Relaxed structures from a DFT study of these cases:
- tris(acetylacetonato)ruthenium adsorbed on AlN(0001), with NH2 on three in four of the top Al atoms and NH3 on the rest
- the reaction N-H* + Ru(acac)3 → N-Ru(acac)2* + Hacac (Ru(acac)3 = tris(acetylacetonato)ruthenium) on AlN(0001), with NH2 on three in four of the top Al atoms and NH3 on the rest

They can include metastable forms and reference structures, such as a clean host or a free molecule. Learned potentials proposed many of the starting structures, and made any amorphous part.

A slab (Al48C10H49N60O4Ru, net moment 1 μB), relaxed in r2SCAN+rVV10 with the first 57 atoms held:
172
Lattice="10.7517 0 0 -5.3759 9.3113 0 0 0 35" pbc="T T F"
H 1.787 0.009 6
H -0.886 1.552 6
H 1.786 3.095 6
H 7.163 3.113 6
H 4.49 4.656 6
H 1.787 6.216 6
H 7.163 6.199 6
H -0.885 7.759 6
H 1.787 9.303 6
N 7.169 0.002 7.022
N 4.48 1.552 7.023
N 9.854 1.552 7.022
N 1.793 3.106 7.022
N 7.169 3.103 7.022
N -0.896 4.656 7.023
N 4.478 4.656 7.022
N -3.583 6.209 7.023
N 1.793 6.206 7.022
N -0.897 7.76 7.023
N 4.48 7.759 7.023
N -3.583 9.31 7.023
Al 3.621 0.063 7.587
Al 0.896 1.552 7.617
Al 6.199 1.552 7.587
Al 3.62 3.04 7.587
Al -1.755 3.167 7.587
Al 0.823 4.656 7.587
Al 6.272 4.656 7.617
Al -1.755 6.144 7.587
Al 3.62 6.271 7.587
Al 0.896 7.76 7.617
Al 6.199 7.759 7.587
Al 3.621 9.248 7.587
N 3.584 0 9.482
N 8.96 0 9.482
N 0.896 1.552 9.482
N 6.272 1.552 9.482
N -1.792 3.104 9.482
N 3.584 3.104 9.482
N 0.896 4.656 9.482
N 6.272 4.656 9.482
N -1.792 6.208 9.482
N 3.584 6.208 9.482
N -4.48 7.759 9.482
N 0.896 7.759 9.482
Al 1.792 0 10.07
Al 7.168 0 10.07
Al -0.896 1.552 10.07
Al 4.48 1.552 10.07
Al 1.792 3.104 10.07
Al 7.168 3.104 10.07
Al -0.896 4.656 10.07
Al 4.48 4.656 10.07
Al -3.584 6.208 10.07
Al 1.792 6.208 10.07
Al -0.896 7.759 10.07
Al 4.48 7.759 10.07
N 1.787 3.108 11.936
N 4.493 4.661 11.945
N -3.584 9.308 11.944
N 1.787 9.309 11.944
N 4.48 1.549 11.958
N -0.895 1.553 11.955
N 7.165 3.104 11.955
N -0.904 4.651 11.963
N 1.787 6.22 11.95
N 7.167 6.202 11.959
N -0.885 7.752 11.957
N 4.483 7.761 11.953
Al 3.58 3.117 12.533
Al 6.281 1.546 12.566
Al 0.905 1.551 12.555
Al 8.95 3.097 12.579
Al 0.897 4.664 12.553
Al 6.278 4.651 12.592
Al -1.794 6.21 12.578
Al 3.581 6.207 12.551
Al -4.477 7.758 12.572
Al 0.902 7.772 12.606
Al -1.794 9.296 12.559
Al 3.572 9.31 12.561
N 6.269 1.546 14.45
N 0.926 1.556 14.416
N 3.576 3.128 14.397
N 0.892 4.668 14.429
N 3.579 6.206 14.423
N -1.791 9.292 14.435
N 3.568 9.305 14.432
N 8.942 3.085 14.484
N 6.282 4.637 14.484
N -1.796 6.201 14.469
N 0.913 7.79 14.497
N 6.271 7.758 14.462
Al 4.459 1.56 14.916
Al -0.858 1.515 15.026
Al 1.793 3.114 15.025
Al -0.897 4.643 14.994
Al 4.469 4.663 15.047
Al 4.467 7.759 14.985
Al 1.798 0.007 15.08
Al 7.146 3.065 15.11
Al 1.796 6.218 15.074
Al 7.161 6.202 15.095
Al -0.882 7.754 15.099
Al 7.181 0.036 15.171
N -0.691 1.257 16.813
N 4.308 1.704 16.802
N 1.95 0.086 16.923
N 1.702 3.155 16.893
N -0.718 4.581 16.928
N 4.47 4.622 16.913
N 7.023 6.247 16.95
N 1.856 6.301 16.931
N -0.852 7.589 16.936
N 4.406 7.701 16.918
N 7.272 0.17 17.043
N 6.937 2.986 17.035
H 3.41 1.276 17.079
H 4.317 2.699 17.086
H 0.224 4.112 17.071
H 9.152 1.133 17.246
H 1.687 2.196 17.235
H 6.054 3.46 17.239
H 5.285 5.15 17.228
H 1.011 6.779 17.246
H 3.502 7.278 17.206
H 5.047 1.226 17.312
H 2.507 3.571 17.344
H 3.691 5.107 17.342
H -0.666 5.547 17.274
H 5.183 7.133 17.263
H 4.498 8.671 17.251
H -0.196 1.942 17.36
H 1.842 5.423 17.434
H -3.6 7.162 17.363
H -1.703 7.253 17.366
H -2.717 8.845 17.383
H 1.105 0.154 17.475
H 7.617 3.599 17.473
H -1.356 4.035 17.504
H 1.852 8.557 17.472
H 7.403 5.563 17.588
H -0.438 8.283 17.551
Ru 7.142 1.437 18.564
O 5.35 0.427 18.941
O 8.83 2.524 18.856
H 0.622 3.379 19.186
H -2.759 9.185 19.593
C -1.088 2.244 19.795
H -1.509 7.95 19.825
O 7.647 0.026 19.936
C 4.58 0.653 19.932
O 6.579 2.848 20.006
C -0.053 3.304 20.045
H -0.545 4.272 20.16
C -1.862 8.924 20.163
C 9.702 1.068 20.541
C 8.755 0.028 20.553
C 5.529 2.825 20.713
H 3.791 7.257 20.704
C 4.597 1.778 20.758
H 0.537 3.092 20.934
H 5.097 4.895 20.905
H -0.217 0.967 21.225
H -2.142 8.869 21.215
C 3.647 8.109 21.375
H 3.808 1.85 21.496
C 5.305 4.046 21.562
H 2.778 7.883 21.995
H 4.53 8.213 22.003
H 6.218 4.283 22.112
H 4.475 3.928 22.256
